Relaxed structures from a DFT study of gaseous CH3CO; name: acetyl radical

They can include metastable forms and fragments. An ion may have rearranged or come apart. Learned potentials proposed many of the starting structures.

The neutral form of the molecule with SMILES C[C]=O (2 C, 3 H and 1 O atoms, doublet), relaxed in ωB97X-D3(BJ):
6
pbc="F F F"
C -0.465 0.047 0.03
C 0.937 -0.509 0.143
O 1.948 -0.019 -0.207
H -1.064 -0.65 -0.559
H -0.901 0.094 1.029
H -0.455 1.036 -0.436

The cation of the molecule with SMILES C[C]=O (2 C, 3 H and 1 O atoms, charge +1, singlet), relaxed in ωB97X-D3(BJ):
6
pbc="F F F"
C -0.471 0.118 0.093
C 0.896 -0.225 -0.176
O 1.954 -0.49 -0.384
H -1.096 -0.737 -0.191
H -0.562 0.332 1.164
H -0.721 1.002 -0.506

The anion of the molecule with SMILES C[C]=O (2 C, 3 H and 1 O atoms, charge -1, singlet), relaxed in ωB97X-D3(BJ):
6
pbc="F F F"
C -0.406 0.162 0.132
C 1.158 -0.044 0.159
O 1.563 -0.792 -0.733
H -0.883 -0.389 -0.7
H -0.814 -0.174 1.094
H -0.617 1.237 0.049
